Relaxed point defects in LiBC (P63/mmc)

Each is one defect in a periodic cell, named by the atoms that it adds and removes. Nearby atoms may have rearranged, and its site needn't be the most stable one. Unless it was free, the lattice is the bulk crystal's, which may come from another functional.

Li in place of one C atom (B32C31Li33, charge +3), loosely relaxed in r2SCAN:
96
Lattice="0 -9.4909 0 -5.4796 -4.7455 -7.0026 5.4796 -4.7455 -7.0026" pbc="T T T"
Li 0.004 -14.239 -13.968
B 1.344 -15.016 -12.263
C 1.34 -13.438 -12.26
B -0.022 -12.654 -12.258
C -0.033 -11.072 -12.27
B 1.34 -10.287 -12.284
B -0.025 -17.396 -12.237
C -0.027 -15.813 -12.241
B -1.383 -15.027 -12.218
C 1.338 -8.697 -12.25
Li 1.394 -16.513 -10.683
Li -0.073 -9.585 -10.683
Li 1.364 -11.893 -10.566
Li -1.429 -16.58 -10.516
Li -0.029 -14.221 -10.547
Li -1.402 -11.873 -10.533
C 1.342 -15.071 -8.754
C -1.405 -14.994 -8.754
C 4.1 -15.033 -8.754
B -1.386 -13.401 -8.755
B 1.35 -13.443 -8.754
C 2.748 -12.701 -8.753
C -2.728 -12.622 -8.755
C 0.001 -12.638 -8.754
B -0.006 -11.071 -8.754
B 2.775 -11.145 -8.753
B -2.744 -11.034 -8.754
C 1.399 -10.351 -8.753
C -4.099 -10.261 -8.754
C -1.329 -10.226 -8.754
B -1.491 -8.674 -8.755
Li 0.664 -8.269 -8.778
C -2.756 -7.876 -8.753
C 2.816 -7.894 -8.755
B -2.787 -6.291 -8.754
B 2.735 -6.316 -8.754
B -0.084 -6.201 -8.754
B 2.283 -9.225 -8.748
Li -2.768 -14.211 -7.002
Li 2.737 -14.217 -6.977
Li 5.473 -14.22 -7
Li -1.403 -11.871 -6.976
Li 4.128 -11.868 -6.966
Li -4.121 -11.849 -7.003
Li -2.77 -9.481 -6.966
Li -4.137 -7.111 -6.992
Li -1.424 -7.092 -6.988
Li 4.123 -7.106 -6.964
Li -0.029 -4.731 -6.96
Li 1.362 -11.894 -6.942
Li -0.066 -9.579 -6.834
Li 1.391 -7.03 -6.836
Li 2.76 -9.521 -6.687
B -0.022 -12.654 -5.251
B -2.762 -12.644 -5.272
C -2.773 -11.064 -5.256
C -1.404 -8.7 -5.255
C 1.338 -8.697 -5.256
B -2.766 -7.903 -5.268
B -0.026 -7.906 -5.268
C -2.768 -6.325 -5.286
C -0.027 -6.323 -5.265
C 2.707 -6.319 -5.252
B -1.383 -5.536 -5.287
B 4.079 -5.534 -5.266
C -1.398 -3.948 -5.277
B 2.714 -12.649 -5.236
C -0.033 -11.072 -5.239
C 2.712 -11.072 -5.216
B -1.399 -10.279 -5.24
B 1.339 -10.286 -5.222
C 4.083 -8.694 -5.228
B 2.718 -7.898 -5.233
B 1.342 -5.526 -5.247
C 4.076 -3.955 -5.248
C 1.34 -3.947 -5.249
Li -2.724 -4.775 -3.813
Li -1.357 -11.853 -3.541
Li 1.34 -11.857 -3.511
Li -2.742 -9.471 -3.528
Li -0.009 -9.475 -3.504
Li 2.711 -9.465 -3.501
Li -1.353 -7.123 -3.537
Li 1.357 -7.103 -3.501
Li 0.003 -4.749 -3.539
Li 2.708 -4.735 -3.54
C 1.359 -10.257 -1.75
B -1.364 -8.71 -1.75
B 1.36 -8.667 -1.751
B -1.292 -3.943 -1.75
B 1.361 -3.941 -1.75
C 0.03 -3.145 -1.75
B -0.009 -1.565 -1.751
C 0.002 -7.892 -1.75
B 0.01 -6.318 -1.75
C -1.365 -5.532 -1.748
